Relaxed surfaces of Sm8Sb3O8 (C2/m)

Miller indices refer to the conventional cell with roughly a = 13.7 Å, b = 3.9 Å, c = 15.5 Å, beta = 106.8°. A slab's termination, or an adsorbate's site, needn't be the most stable one. Unless it was free, the lattice is the bulk crystal's, which may come from another functional.

A (401) slab (32 O, 12 Sb and 32 Sm atoms), relaxed in r2SCAN:
76
Lattice="3.8576 0 0 1.9288 33.3381 0 0 0 26.0586" pbc="T T F"
O 3.858 9.676 7.753
O 1.929 30.677 7.825
O 3.858 21.741 8.035
O 3.858 1.749 8.096
Sm 1.929 3.014 8.432
Sb 1.929 14.678 8.362
Sm 1.929 32.822 8.436
Sb 3.858 5.657 8.465
Sm 1.929 8.793 8.548
Sm 3.858 11.819 8.548
Sb 1.929 26.892 8.516
Sm 3.858 29.669 8.618
Sm 3.858 17.255 8.652
Sm 3.858 24.03 8.778
O 1.929 18.494 8.939
Sm 1.929 21.001 8.898
O 1.929 10.967 9.298
O 3.858 32.443 9.39
O 1.929 23.182 9.535
O 1.929 2.79 10.63
O 3.858 12.361 10.789
O 3.858 17.008 10.874
O 3.858 24.585 10.95
Sm 3.858 14.596 11.148
Sm 1.929 5.807 11.399
Sb 3.858 8.6 11.394
Sm 1.929 18.18 11.492
Sm 3.858 26.812 11.548
Sb 1.929 29.744 11.475
Sm 1.929 11.331 11.562
Sb 3.858 20.73 11.672
Sm 3.858 32.288 11.664
Sm 3.858 2.591 11.796
Sm 1.929 23.748 11.814
O 3.858 0.163 11.99
O 3.858 4.787 12.208
O 1.929 14.429 12.347
O 1.929 25.972 12.425
O 1.929 6.271 13.633
O 1.929 17.814 13.711
O 3.858 27.456 13.851
O 3.858 32.08 14.069
Sm 1.929 8.495 14.245
Sm 3.858 29.652 14.262
Sb 3.858 11.513 14.387
Sm 1.929 33.293 14.394
Sm 3.858 5.431 14.511
Sm 1.929 20.912 14.497
Sb 1.929 2.499 14.584
Sm 1.929 14.063 14.566
Sb 3.858 23.643 14.664
Sm 1.929 26.436 14.659
Sm 3.858 17.647 14.911
O 3.858 7.658 15.109
O 3.858 15.235 15.185
O 3.858 19.881 15.27
O 1.929 29.453 15.428
O 1.929 9.061 16.524
O 1.929 33.138 16.669
O 1.929 21.276 16.761
O 1.929 13.749 17.119
Sm 1.929 11.242 17.16
Sm 3.858 8.213 17.28
Sm 3.858 2.574 17.441
Sm 3.858 14.988 17.406
Sb 1.929 5.351 17.543
Sm 3.858 20.424 17.511
Sm 1.929 23.45 17.511
Sb 3.858 26.586 17.594
Sm 1.929 29.229 17.627
Sm 3.858 32.759 17.623
Sb 1.929 17.565 17.697
O 3.858 10.502 18.024
O 3.858 30.494 17.963
O 1.929 1.566 18.234
O 3.858 22.567 18.306

A (100) slab (32 O, 12 Sb and 32 Sm atoms), relaxed in r2SCAN:
76
Lattice="7.7152 0 0 0 15.3486 0 0 0 28.459" pbc="T T F"
Sb 0 14.919 7.74
O 1.906 10.032 8.231
O 5.809 10.032 8.231
Sm 1.808 12.404 8.482
Sm 5.907 12.404 8.482
Sm 0 9.464 9.236
Sm 3.858 9.585 9.23
O 3.858 11.904 9.251
O 0 11.698 9.518
Sm 1.939 5.926 9.733
Sm 5.776 5.926 9.733
O 0 7.14 9.795
O 3.858 7.183 9.777
Sb 3.858 3.339 9.896
Sb 0 3.377 9.937
O 1.932 13.506 10.443
O 5.783 13.506 10.443
Sm 1.845 0.481 10.517
Sm 5.871 0.481 10.517
Sm 3.858 12.865 11.432
O 3.858 15.206 11.449
Sm 0 12.864 11.511
O 0 15.173 11.63
O 1.934 6.124 11.975
O 5.781 6.124 11.975
Sb 1.951 9.911 12.007
Sb 5.765 9.911 12.007
Sm 0 7.378 12.344
Sm 3.858 7.374 12.367
Sm 1.926 3.789 12.649
Sm 5.79 3.789 12.649
O 1.921 1.544 12.68
O 5.794 1.544 12.68
Sm 3.858 0.716 13.572
Sm 0 0.774 13.68
O 3.858 3.853 13.846
O 0 3.786 13.87
Sb 1.959 13.348 14.229
Sb 5.756 13.348 14.229
O 3.858 7.493 14.613
O 0 7.561 14.589
Sm 0 10.572 14.779
Sm 3.858 10.631 14.887
Sm 1.926 7.557 15.81
Sm 5.79 7.557 15.81
O 1.921 9.802 15.779
O 5.794 9.802 15.779
Sm 0 3.968 16.115
Sm 3.858 3.973 16.092
Sb 1.951 1.435 16.452
Sb 5.765 1.435 16.452
O 1.934 5.222 16.484
O 5.781 5.222 16.484
O 0 11.522 16.829
Sm 0 13.831 16.948
O 3.858 11.489 17.01
Sm 3.858 13.83 17.027
Sm 1.845 10.865 17.942
Sm 5.871 10.865 17.942
O 1.932 13.189 18.016
O 5.783 13.189 18.016
Sb 0 7.969 18.522
Sb 3.858 8.008 18.563
O 0 4.206 18.664
O 3.858 4.163 18.682
Sm 1.939 5.42 18.726
Sm 5.776 5.42 18.726
O 0 14.997 18.941
Sm 3.858 1.762 19.229
Sm 0 1.883 19.223
O 3.858 14.791 19.208
Sm 1.808 14.291 19.977
Sm 5.907 14.291 19.977
O 1.906 1.314 20.228
O 5.809 1.314 20.228
Sb 0 11.776 20.719

A (201) slab (16 O, 6 Sb and 16 Sm atoms), relaxed in r2SCAN with the first 12 atoms held:
38
Lattice="3.8576 0 0 1.9288 18.5272 0 0 0 25.9628" pbc="T T F"
O 3.858 0.051 11.13
Sm 1.929 1.079 11.809
O 3.858 15.718 11.94
O 3.858 7.58 12.129
Sb 3.858 3.654 12.37
Sm 1.929 6.609 12.848
Sm 3.858 9.675 13.114
Sb 1.929 12.63 13.593
O 1.929 8.704 13.833
O 1.929 0.566 14.023
Sm 3.858 15.205 14.154
O 1.929 16.234 14.832
Sm 1.929 14.125 7.881
O 3.858 13.112 8.199
Sb 3.858 16.788 8.169
Sm 3.858 0.684 8.922
O 3.858 5.124 8.879
O 1.929 1.815 9.379
Sm 1.929 4.298 9.666
Sm 3.858 7.317 9.91
Sb 1.929 10.102 10.112
O 1.929 14.005 10.074
O 1.929 6.379 10.539
Sm 3.858 12.744 10.476
Sm 1.929 16.133 10.892
Sm 3.858 0.151 15.07
O 3.858 9.906 15.424
Sm 1.929 3.54 15.487
O 3.858 2.28 15.889
Sb 3.858 6.182 15.85
Sm 1.929 8.967 16.053
Sm 3.858 11.986 16.297
O 3.858 14.469 16.584
Sm 1.929 15.6 17.041
O 1.929 11.16 17.083
O 1.929 3.172 17.764
Sb 3.858 18.024 17.793
Sm 3.858 2.159 18.082
